Relaxed structures from a DFT study of gaseous LuCl3; name: lutetium trichloride

They can include metastable forms and fragments. An ion may have rearranged or come apart. Learned potentials proposed many of the starting structures.

The neutral form of LuCl3 (3 Cl and 1 Lu atoms, singlet), relaxed in ωB97X-D3(BJ):
4
pbc="F F F"
Lu -0.001 0 0.001
Cl 0.766 1.711 1.474
Cl 0.111 -2.288 0.666
Cl -0.876 0.577 -2.141

The cation of LuCl3 (3 Cl and 1 Lu atoms, charge +1, doublet), relaxed in ωB97X-D3(BJ):
4
pbc="F F F"
Lu 0.579 -0.007 -0.652
Cl 0.562 0.951 1.597
Cl -0.009 -1.599 1.106
Cl -1.132 0.655 -2.051

The anion of LuCl3 (3 Cl and 1 Lu atoms, charge -1, doublet), relaxed in ωB97X-D3(BJ):
4
pbc="F F F"
Lu -0.461 -0.076 0.233
Cl 0.67 1.699 1.496
Cl 0.741 -2.212 0.35
Cl -0.95 0.589 -2.079
